Relaxed point defects in Ti3GaC (Cmcm)

Each is one defect in a periodic cell, named by the atoms that it adds and removes. Nearby atoms may have rearranged, and its site needn't be the most stable one. Unless it was free, the lattice is the bulk crystal's, which may come from another functional.

As in place of one Ga atom (AsC12Ga11Ti36), relaxed in r2SCAN:
60
Lattice="-9.3956 0 0 0 -10.6757 0 4.6978 5.3378 8.4056" pbc="T T T"
C -6.267 -10.673 0
C -3.129 -10.673 0
C -7.829 -5.327 0.006
C -1.567 -5.327 0.006
C 0 -0.017 0.018
Ti -6.274 -6.705 0.34
Ti -3.121 -6.705 0.34
Ti -4.698 -1.345 0.305
Ti 0 -6.681 0.358
Ti -7.818 -1.379 0.386
Ti -1.577 -1.379 0.386
Ga -7.838 -8.018 2.101
Ga -4.698 -8.013 2.101
Ga -1.558 -8.018 2.101
Ti -4.698 -4.977 2.101
Ti -7.806 -4.857 2.101
Ti -1.59 -4.857 2.101
Ga -6.131 -2.685 2.101
Ga -3.265 -2.685 2.101
As 0 -2.705 2.101
Ti -6.264 0.439 2.101
Ti -3.131 0.439 2.101
Ti 0 0.455 2.101
Ti 0 -6.681 3.845
Ti -1.577 -1.379 3.817
Ti 1.577 -1.379 3.817
Ti -6.274 -6.705 3.863
Ti -3.121 -6.705 3.863
Ti -4.698 -1.345 3.898
C -4.698 -5.359 4.215
C -1.567 -5.327 4.197
C 1.567 -5.327 4.197
C -6.267 0.003 4.203
C -3.129 0.003 4.203
C 0 -0.017 4.184
Ti 0 -3.959 4.53
Ti -1.563 1.351 4.545
Ti 1.563 1.351 4.545
Ti -6.248 -3.984 4.556
Ti -3.148 -3.984 4.556
Ti -4.698 1.371 4.554
Ti -4.698 -5.787 6.32
Ti -1.569 -5.755 6.301
Ti 1.569 -5.755 6.301
Ga -4.698 -2.651 6.321
Ga -1.577 -2.661 6.292
Ga 1.577 -2.661 6.292
Ti -3.129 -0.417 6.307
Ti 0 -0.449 6.288
Ti 3.129 -0.417 6.307
Ga -3.121 2.677 6.316
Ga 0 2.687 6.288
Ga 3.121 2.677 6.316
Ti -3.134 -3.987 8.064
Ti 0 -3.967 8.054
Ti 3.134 -3.987 8.064
Ti -4.698 1.379 8.079
Ti -1.55 1.353 8.052
Ti 1.55 1.353 8.052
C 0 -0.021 8.393

As in place of one C atom (AsC11Ga12Ti36), relaxed in r2SCAN:
60
Lattice="-9.3956 0 0 0 -10.6757 0 4.6978 5.3378 8.4056" pbc="T T T"
C -6.228 -10.673 0.002
C -3.16 -10.673 0.002
C -7.829 -5.336 0.001
C -4.694 -5.336 0.001
C -1.558 -5.335 0.001
As -9.392 0.002 0.002
Ti -6.262 -6.696 0.335
Ti -3.125 -6.696 0.334
Ti 0.004 -6.701 0.353
Ti -7.618 -1.49 0.379
Ti -1.769 -1.49 0.381
Ti -4.693 -1.364 0.365
Ga -7.807 -8.006 2.1
Ga -4.693 -8.011 2.094
Ga -1.581 -8.006 2.1
Ti -7.832 -4.892 2.094
Ti -4.694 -4.946 2.081
Ti -1.554 -4.892 2.093
Ga 0.005 -2.653 2.097
Ti -6.228 0.441 2.126
Ti -3.157 0.441 2.126
Ga -6.194 -2.716 2.157
Ga -3.194 -2.716 2.157
Ti 0.003 0.508 2.32
Ti -6.275 -6.709 3.845
Ti -3.112 -6.709 3.845
Ti 0.004 -6.724 3.853
Ti -4.694 -1.341 3.888
Ti -1.575 -1.349 3.854
Ti 1.583 -1.349 3.855
C -4.693 -5.327 4.123
C -1.557 -5.34 4.187
C 1.565 -5.341 4.186
C -6.255 0.007 4.222
C -3.133 0.008 4.223
C 0.004 -0.008 4.286
Ti 0.005 -3.992 4.52
Ti -6.272 -3.985 4.553
Ti -3.116 -3.985 4.552
Ti -4.693 1.389 4.557
Ti -1.577 1.375 4.565
Ti 1.585 1.374 4.565
Ti -4.695 -5.838 6.089
Ti -1.53 -5.773 6.282
Ti 1.54 -5.772 6.283
Ga -4.693 -2.68 6.31
Ga -1.498 -2.619 6.251
Ga 1.505 -2.619 6.251
Ti -3.134 -0.442 6.314
Ti 0.003 -0.391 6.328
Ti 3.143 -0.442 6.315
Ga -3.109 2.674 6.309
Ga 0.005 2.68 6.315
Ga 3.116 2.674 6.309
Ti 0.005 -3.968 8.043
Ti -2.921 -3.843 8.03
Ti 2.929 -3.842 8.029
Ti -4.693 1.368 8.055
Ti -1.563 1.363 8.073
Ti 1.571 1.363 8.074

Sc in place of one Ti atom (C12Ga12ScTi35), relaxed in r2SCAN:
60
Lattice="-9.3956 0 0 0 -10.6757 0 4.6978 5.3378 8.4056" pbc="T T T"
C -7.83 -5.342 0
C -4.698 -5.321 0.017
C -1.565 -5.342 0
Ti -6.255 -6.693 0.341
Ti -3.14 -6.693 0.341
Ti 0 -6.711 0.345
Ti -7.831 -1.375 0.305
Ti -4.698 -1.37 0.343
Ti -1.565 -1.375 0.305
Ga -7.775 -7.985 2.101
Ga -4.698 -8.017 2.101
Ga -1.62 -7.985 2.101
Ti -7.835 -4.922 2.101
Ti -4.698 -4.883 2.101
Ti -1.561 -4.922 2.101
Ga -6.292 -2.664 2.101
Ga -3.104 -2.664 2.101
Ga 0 -2.678 2.101
Ti -6.228 0.415 2.101
Ti -3.168 0.415 2.101
Sc 0 0.453 2.101
Ti -6.255 -6.693 3.862
Ti -3.14 -6.693 3.862
Ti 0 -6.711 3.858
Ti -4.698 -1.37 3.859
Ti -1.565 -1.375 3.897
Ti 1.565 -1.375 3.897
C -4.698 -5.321 4.186
C -1.565 -5.342 4.203
C 1.565 -5.342 4.203
C -6.267 -0.002 4.204
C -3.129 -0.002 4.204
C 0 -0.015 4.276
Ti -6.272 -3.967 4.541
Ti -3.124 -3.967 4.541
Ti 0 -3.982 4.544
Ti -4.698 1.357 4.547
Ti -1.567 1.358 4.567
Ti 1.567 1.358 4.567
Ti -4.698 -5.766 6.263
Ti -1.563 -5.767 6.301
Ti 1.563 -5.767 6.301
Ga -4.698 -2.656 6.297
Ga -1.561 -2.661 6.31
Ga 1.561 -2.661 6.31
Ti -3.135 -0.429 6.308
Ti 0 -0.429 6.346
Ti 3.135 -0.429 6.308
Ga -3.137 2.677 6.299
Ga 0 2.682 6.311
Ga 3.137 2.677 6.299
Ti -3.131 -3.98 8.042
Ti 3.131 -3.98 8.042
Ti 0 -3.981 8.062
Ti -4.698 1.356 8.065
Ti -1.574 1.371 8.067
Ti 1.574 1.371 8.067
C -4.698 -5.353 8.332
C -1.569 5.335 8.404
C 1.569 5.335 8.404

Sc in place of one Ga atom (C12Ga11ScTi36), relaxed in r2SCAN:
60
Lattice="-9.3956 0 0 0 -10.6757 0 4.6978 5.3378 8.4056" pbc="T T T"
C -9.391 -10.654 0.001
C -6.25 -10.661 0.003
C -3.138 -10.661 0.003
C -4.693 -5.302 0.009
Ti -6.237 -6.695 0.337
Ti -3.15 -6.695 0.338
Ti 0.005 -6.732 0.333
Ti -7.803 -1.331 0.285
Ti -1.585 -1.331 0.284
Ti -4.694 -1.367 0.373
Ga -7.796 -8.007 2.102
Ga -4.694 -8.022 2.103
Ga -1.59 -8.006 2.103
Ti -7.8 -5.014 2.103
Ti -1.587 -5.017 2.103
Ti -4.694 -4.864 2.103
Ga -6.327 -2.676 2.103
Ga -3.061 -2.676 2.103
Sc 0.003 -2.674 2.104
Ti -6.253 0.43 2.103
Ti -3.134 0.432 2.103
Ti 0.004 0.478 2.103
Ti -4.693 -1.367 3.833
Ti -6.238 -6.695 3.868
Ti -3.15 -6.695 3.868
Ti 0.005 -6.733 3.872
Ti -1.586 -1.33 3.922
Ti 1.594 -1.33 3.921
C -1.562 -5.384 4.222
C 1.571 -5.384 4.222
C -4.694 -5.302 4.197
C -6.249 0.016 4.203
C -3.138 0.016 4.202
C 0.004 0.021 4.204
Ti -6.315 -3.955 4.515
Ti -3.072 -3.955 4.515
Ti -4.693 1.368 4.547
Ti 0.005 -4.027 4.617
Ti -1.562 1.378 4.557
Ti 1.57 1.378 4.557
Ti -1.558 -5.779 6.317
Ti 1.567 -5.78 6.317
Ti -4.694 -5.706 6.295
Ga -4.693 -2.678 6.272
Ga -1.55 -2.641 6.324
Ga 1.558 -2.64 6.324
Ti -3.131 -0.441 6.294
Ti 0.004 -0.367 6.316
Ti 3.139 -0.44 6.294
Ga -3.139 2.697 6.287
Ga 0.004 2.659 6.339
Ga 3.148 2.696 6.288
Ti -4.693 1.312 7.996
Ti -3.127 -3.96 8.054
Ti 0.005 -3.971 8.064
Ti 3.135 -3.96 8.054
Ti -1.617 1.383 8.097
Ti 1.625 1.384 8.097
C -3.127 -0.046 8.389
C 3.136 -0.046 8.389

Sc in place of one C atom (C11Ga12ScTi36), relaxed in r2SCAN:
60
Lattice="-9.3956 0 0 0 -10.6757 0 4.6978 5.3378 8.4056" pbc="T T T"
Ti -6.229 -6.691 0.248
Ti -3.158 -6.691 0.248
Ti -7.529 -1.565 0.215
Ti -1.858 -1.566 0.215
Ti 0.004 -6.737 0.359
Ti -4.694 -1.34 0.354
Sc 0.002 -0.497 0.99
Ga -4.693 -7.992 2.087
Ga -7.607 -7.845 2.07
Ga -1.78 -7.845 2.07
Ti -4.694 -4.95 2.094
Ti -7.799 -4.949 2.072
Ti -1.588 -4.949 2.072
Ga 0.005 -2.839 2.112
Ga -6.202 -2.725 2.132
Ga -3.185 -2.725 2.133
Ti -6.289 0.44 2.071
Ti -3.098 0.44 2.071
Ti 0.004 1.131 2.457
Ti 0.004 -6.743 3.808
Ti -4.694 -1.357 3.846
Ti -1.521 -1.314 3.777
Ti 1.529 -1.313 3.777
Ti -6.214 -6.683 3.916
Ti -3.174 -6.683 3.916
C -4.693 -5.3 4.233
C -1.566 -5.348 4.177
C 1.575 -5.347 4.177
C -6.265 -0.006 4.17
C -3.122 -0.006 4.169
C 0.004 0.04 4.255
Ti -6.27 -3.963 4.537
Ti -3.117 -3.963 4.537
Ti 0.004 -4.011 4.519
Ti -4.694 1.354 4.5
Ti -1.599 1.396 4.587
Ti 1.607 1.396 4.589
Ga -1.542 -2.641 6.248
Ga 1.55 -2.641 6.247
Ti -1.55 -5.767 6.267
Ti 1.559 -5.767 6.266
Ti -4.693 -5.737 6.345
Ga -4.693 -2.692 6.319
Ti -3.142 -0.449 6.275
Ti 0.004 -0.401 6.291
Ti 3.151 -0.449 6.275
Ga -3.173 2.657 6.257
Ga 0.004 2.705 6.314
Ga 3.182 2.657 6.257
Ti 0.004 -3.951 8.031
Ti -1.575 1.365 8.038
Ti 1.583 1.365 8.039
Ti -3.045 -3.946 8.053
Ti 3.053 -3.947 8.052
Ti -4.693 1.364 8.073
C -1.516 -5.311 8.368
C 1.524 -5.311 8.368
C -3.136 -0.022 8.369
C 0.004 0.031 8.394
C 3.145 -0.021 8.369

Au in place of one Ti atom (AuC12Ga12Ti35), relaxed in r2SCAN:
60
Lattice="-9.3956 0 0 0 -10.6757 0 4.6978 5.3378 8.4056" pbc="T T T"
C -4.694 -5.334 0.009
C -6.29 -0.004 0.012
C -3.097 -0.004 0.012
Ti -6.265 -6.702 0.33
Ti -3.122 -6.702 0.33
Ti 0.004 -6.693 0.312
Ti -7.841 -1.375 0.356
Ti -4.694 -1.363 0.357
Ti -1.546 -1.375 0.356
Ga -7.796 -7.961 2.103
Ga -4.694 -7.995 2.103
Ga -1.591 -7.961 2.103
Ti -7.824 -4.929 2.103
Ti -4.694 -4.902 2.103
Ti -1.563 -4.929 2.103
Ga 0.004 -2.766 2.103
Ga -6.28 -2.692 2.103
Ga -3.107 -2.692 2.103
Ti -6.173 0.432 2.103
Ti -3.214 0.432 2.103
Au 0.004 0.513 2.103
Ti -4.694 -1.363 3.849
Ti -1.546 -1.375 3.85
Ti 1.555 -1.375 3.85
Ti -6.265 -6.702 3.876
Ti -3.122 -6.702 3.876
Ti 0.004 -6.693 3.893
C -4.694 -5.334 4.197
C -1.562 -5.334 4.209
C 1.57 -5.334 4.209
C -6.29 -0.004 4.194
C -3.097 -0.004 4.194
C 0.004 -0.013 4.241
Ti -6.266 -3.972 4.55
Ti -3.121 -3.972 4.549
Ti 0.004 -3.968 4.542
Ti -4.694 1.357 4.552
Ti -1.565 1.369 4.55
Ti 1.573 1.369 4.55
Ti -4.694 -5.754 6.268
Ti -1.545 -5.761 6.308
Ti 1.554 -5.761 6.308
Ga -4.694 -2.658 6.3
Ga -1.561 -2.651 6.299
Ga 1.569 -2.65 6.299
Ti -3.144 -0.423 6.304
Ti 0.004 -0.416 6.344
Ti 3.152 -0.423 6.304
Ga -3.128 2.687 6.312
Ga 0.004 2.68 6.311
Ga 3.137 2.687 6.312
Ti -3.125 -3.969 8.061
Ti 0.004 -3.981 8.06
Ti 3.133 -3.969 8.061
Ti -4.694 1.37 8.069
Ti -1.568 1.366 8.062
Ti 1.576 1.366 8.062
C -4.694 -5.352 8.37
C -3.127 0.004 8.402
C 3.136 0.004 8.402

Au in place of one Ga atom (AuC12Ga11Ti36), relaxed in r2SCAN:
60
Lattice="-9.3956 0 0 0 -10.6757 0 4.6978 5.3378 8.4056" pbc="T T T"
C -6.261 -10.667 -0.001
C -3.135 -10.667 -0.001
C -7.831 -5.344 -0.001
C -4.698 -5.339 0.002
C -1.564 -5.344 -0.001
Ti -6.26 -6.707 0.336
Ti -3.136 -6.707 0.336
Ti 0 -6.723 0.333
Ti -4.698 -1.363 0.344
Ti -7.832 -1.346 0.346
Ti -1.564 -1.346 0.346
Ga -7.815 -8.009 2.101
Ga -4.698 -8.016 2.101
Ga -1.581 -8.009 2.101
Ti -7.845 -4.953 2.101
Ti -1.551 -4.953 2.101
Ti -4.698 -4.925 2.101
Ga -6.264 -2.696 2.101
Ga -3.131 -2.696 2.101
Au 0 -2.68 2.101
Ti -6.267 0.427 2.101
Ti -3.129 0.427 2.101
Ti 0 0.464 2.101
Ti -6.26 -6.707 3.867
Ti -3.136 -6.707 3.867
Ti 0 -6.723 3.87
Ti -4.698 -1.363 3.859
Ti -1.564 -1.346 3.857
Ti 1.564 -1.346 3.857
C -4.698 -5.339 4.201
C -1.564 -5.344 4.204
C 1.564 -5.344 4.204
C -6.261 0.008 4.203
C -3.135 0.008 4.203
C 0 0.018 4.207
Ti -6.265 -3.98 4.542
Ti -3.13 -3.98 4.542
Ti -4.698 1.366 4.548
Ti -1.57 1.375 4.55
Ti 1.57 1.375 4.55
Ti 0 -3.999 4.561
Ti -4.698 -5.75 6.302
Ti -1.565 -5.768 6.305
Ti 1.565 -5.768 6.305
Ga -4.698 -2.659 6.295
Ga -1.562 -2.651 6.296
Ga 1.562 -2.651 6.296
Ti -3.133 -0.43 6.303
Ti 0 -0.412 6.306
Ti 3.133 -0.43 6.303
Ga -3.136 2.687 6.313
Ga 0 2.678 6.313
Ga 3.136 2.687 6.313
Ti -4.698 1.339 8.047
Ti -3.128 -3.963 8.059
Ti 0 -3.972 8.06
Ti 3.128 -3.963 8.059
Ti -1.567 1.358 8.067
Ti 1.567 1.358 8.067
C -4.698 -5.32 8.401

Au in place of one C atom (AuC11Ga12Ti36), relaxed in r2SCAN:
60
Lattice="-9.3956 0 0 0 -10.6757 0 4.6978 5.3378 8.4056" pbc="T T T"
C -7.835 -5.352 0.008
C -1.553 -5.352 0.008
C -4.694 -5.294 0.062
Au 0.004 -9.81 0.237
Ti 0.004 -6.743 0.294
Ti -7.766 -1.378 0.318
Ti -1.622 -1.378 0.318
Ti -6.248 -6.678 0.356
Ti -3.139 -6.678 0.356
Ti -4.694 -1.43 0.382
Ga -7.818 -8.065 2.063
Ga -4.694 -8.071 2.073
Ga -1.569 -8.065 2.063
Ti -7.849 -4.938 2.102
Ti -4.694 -4.876 2.128
Ti -1.539 -4.938 2.102
Ga -6.302 -2.693 2.121
Ga -3.085 -2.693 2.121
Ga 0.004 -2.672 2.112
Ti -6.262 0.396 2.098
Ti -3.125 0.396 2.098
Ti 0.004 0.336 2.511
Ti 0.004 -6.78 3.846
Ti -6.242 -6.724 3.838
Ti -3.146 -6.724 3.838
Ti -4.694 -1.388 3.841
Ti -1.587 -1.353 3.882
Ti 1.595 -1.353 3.882
C -1.565 -5.398 4.187
C 1.573 -5.398 4.187
C -4.694 -5.327 4.187
C -6.242 -0.02 4.217
C -3.145 -0.02 4.217
C 0.004 -0.004 4.421
Ti 0.004 -4.077 4.54
Ti -4.694 1.336 4.527
Ti -6.308 -3.984 4.555
Ti -3.08 -3.984 4.555
Ti -1.613 1.373 4.581
Ti 1.621 1.374 4.581
Ti -4.693 -5.723 6.23
Ga -1.344 -2.506 6.17
Ga 1.353 -2.507 6.17
Ti -1.545 -5.91 6.259
Ti 1.553 -5.91 6.259
Ga -4.694 -2.714 6.294
Ti -3.128 -0.477 6.322
Ti 3.136 -0.477 6.322
Ga 0.004 2.608 6.321
Ga -3.211 2.67 6.314
Ga 3.219 2.67 6.314
Ti 0.004 -0.285 6.411
Ti -2.629 -3.815 7.793
Ti 2.637 -3.815 7.793
Ti 0.004 -4.029 8.022
Ti -4.694 1.354 8.106
Ti -1.6 1.389 8.089
Ti 1.609 1.389 8.089
C -1.507 5.259 8.382
C 1.516 5.259 8.382

Mn in place of one Ti atom (C12Ga12MnTi35, net moment 2.4 μB), relaxed in r2SCAN:
60
Lattice="-9.3956 0 0 0 -10.6757 0 4.6978 5.3378 8.4056" pbc="T T T"
C -6.261 -10.667 0.003
C -3.126 -10.667 0.003
C 0.004 -10.667 0.007
C -7.836 -5.343 0.003
C -4.693 -5.348 0
C -1.552 -5.343 0.003
Ti -6.263 -6.714 0.34
Ti -3.124 -6.715 0.34
Mn 0.004 -6.667 0.332
Ti -7.823 -1.357 0.342
Ti -1.565 -1.357 0.342
Ti -4.694 -1.35 0.354
Ga -7.882 -7.994 2.085
Ga -4.694 -8.012 2.107
Ga -1.505 -7.993 2.085
Ti -7.834 -4.926 2.103
Ti -4.694 -4.916 2.101
Ti -1.553 -4.926 2.103
Ga -6.263 -2.687 2.101
Ga -3.124 -2.687 2.101
Ga 0.004 -2.688 2.099
Ti 0.004 0.396 2.11
Ti -6.28 0.453 2.101
Ti -3.107 0.453 2.101
Ti -6.269 -6.703 3.853
Ti -3.118 -6.703 3.853
Ti 0.004 -6.694 3.896
Ti -4.694 -1.352 3.852
Ti -1.561 -1.36 3.862
Ti 1.569 -1.36 3.862
C -4.694 -5.341 4.203
C -1.563 -5.333 4.212
C 1.572 -5.333 4.212
C -6.262 0.003 4.202
C -3.125 0.003 4.202
C 0.004 0.001 4.211
Ti -6.259 -3.976 4.544
Ti -3.128 -3.976 4.544
Ti -4.694 1.372 4.542
Ti -1.559 1.369 4.548
Ti 1.567 1.369 4.548
Ti 0.004 -3.968 4.551
Ti -4.694 -5.754 6.307
Ti -1.562 -5.757 6.31
Ti 1.571 -5.757 6.31
Ga -4.694 -2.653 6.308
Ga -1.58 -2.655 6.302
Ga 1.588 -2.655 6.302
Ti -3.142 -0.429 6.302
Ti 0.004 -0.432 6.304
Ti 3.15 -0.428 6.302
Ga -3.129 2.685 6.308
Ga 0.004 2.683 6.321
Ga 3.137 2.684 6.308
Ti -3.131 -3.965 8.068
Ti 0.004 -3.963 8.06
Ti 3.139 -3.965 8.068
Ti -4.694 1.344 8.068
Ti -1.566 1.351 8.066
Ti 1.574 1.351 8.066

Mn in place of one Ga atom (C12Ga11MnTi36, net moment 2.1 μB), relaxed in r2SCAN:
60
Lattice="-9.3956 0 0 0 -10.6757 0 4.6978 5.3378 8.4056" pbc="T T T"
C -4.698 -5.323 0.01
C -6.263 -0.007 0.003
C -3.133 -0.007 0.003
Ti -6.259 -6.695 0.344
Ti -3.137 -6.695 0.344
Ti 0 -6.72 0.334
Ti -7.857 -1.364 0.344
Ti -1.539 -1.364 0.344
Ti -4.698 -1.381 0.361
Ga -7.814 -8.016 2.101
Ga -4.698 -8.026 2.101
Ga -1.582 -8.016 2.101
Ti -7.877 -4.922 2.101
Ti -4.698 -4.871 2.101
Ti -1.519 -4.922 2.101
Ga -6.333 -2.685 2.101
Ga -3.063 -2.685 2.101
Mn 0 -2.667 2.101
Ti -6.264 0.418 2.101
Ti -3.132 0.418 2.101
Ti 0 0.445 2.101
Ti -4.698 -1.381 3.841
Ti -6.259 -6.695 3.859
Ti -3.137 -6.695 3.859
Ti 0 -6.72 3.869
Ti -1.539 -1.364 3.859
Ti 1.539 -1.364 3.859
C -1.564 -5.354 4.21
C 1.564 -5.354 4.21
C -4.698 -5.323 4.192
C -6.263 -0.007 4.2
C -3.133 -0.007 4.2
C 0 0.024 4.211
Ti -6.281 -3.969 4.537
Ti -3.114 -3.969 4.537
Ti 0 -3.977 4.532
Ti -4.698 1.35 4.543
Ti -1.573 1.366 4.547
Ti 1.573 1.366 4.547
Ti -1.569 -5.773 6.31
Ti 1.569 -5.773 6.31
Ti -4.698 -5.732 6.294
Ga -4.698 -2.666 6.293
Ga -1.551 -2.649 6.312
Ga 1.551 -2.649 6.312
Ti -3.128 -0.435 6.298
Ti 0 -0.394 6.314
Ti 3.128 -0.435 6.298
Ga -3.147 2.689 6.296
Ga 0 2.672 6.316
Ga 3.147 2.689 6.296
Ti -3.124 -3.972 8.061
Ti 0 -3.988 8.066
Ti 3.124 -3.972 8.061
Ti -4.698 1.361 8.076
Ti -1.583 1.369 8.071
Ti 1.583 1.369 8.071
C -4.698 -5.314 8.397
C -3.134 -0.017 8.398
C 3.134 -0.017 8.398

Mn in place of one C atom (C11Ga12MnTi36), relaxed in r2SCAN:
60
Lattice="-9.3956 0 0 0 -10.6757 0 4.6978 5.3378 8.4056" pbc="T T T"
C -7.832 -5.322 0.022
C -1.555 -5.322 0.022
C -6.205 -0.017 0.03
C -3.183 -0.017 0.03
Ti -7.813 -1.313 0.317
Ti -1.574 -1.313 0.317
Ti -6.261 -6.683 0.365
Ti -3.126 -6.683 0.365
Ti 0.004 -6.72 0.362
Ti -4.694 -1.401 0.358
Ga -4.694 -8.046 2.095
Ti -7.84 -4.898 2.119
Ti -4.694 -4.882 2.094
Ti -1.547 -4.898 2.119
Ga -6.28 -2.676 2.116
Ga -3.107 -2.676 2.116
Ga 0.004 -2.664 2.082
Ti 0.004 0.457 2.055
Ga -7.811 -7.992 2.156
Ga -1.576 -7.992 2.155
Ti -6.212 0.401 2.151
Ti -3.175 0.401 2.151
Ti -6.273 -6.707 3.849
Ti -3.114 -6.707 3.849
Ti 0.004 -6.702 3.883
Ti -4.694 -1.396 3.9
Ti -1.554 -1.365 3.852
Ti 1.563 -1.365 3.852
C -4.694 -5.324 4.143
C -1.563 -5.333 4.216
C 1.572 -5.333 4.216
C -6.262 -0.026 4.237
C -3.125 -0.026 4.237
C 0.004 -0.002 4.183
Ti 0.004 -3.981 4.537
Ti -1.551 1.344 4.53
Ti 1.56 1.344 4.53
Ti -6.247 -3.984 4.573
Ti -3.14 -3.984 4.573
Ti -4.694 1.353 4.57
Ti -4.694 -6.098 6.082
Ti -1.571 -5.772 6.311
Ti 1.579 -5.772 6.311
Ga -1.503 -2.618 6.259
Ga 1.511 -2.618 6.259
Ti -3.132 -0.461 6.333
Ti 3.141 -0.461 6.333
Ti 0.004 -0.398 6.307
Ga -3.039 2.601 6.305
Ga 3.047 2.601 6.305
Ga 0.004 2.674 6.303
Ga -4.694 -2.728 6.41
Mn -4.694 -4.989 7.993
Ti 0.004 -3.994 8.041
Ti -4.694 1.357 8.045
Ti -1.559 1.363 8.089
Ti 1.568 1.363 8.089
Ti -2.839 -3.797 8.174
Ti 2.847 -3.797 8.174
C 0.004 0.003 8.404
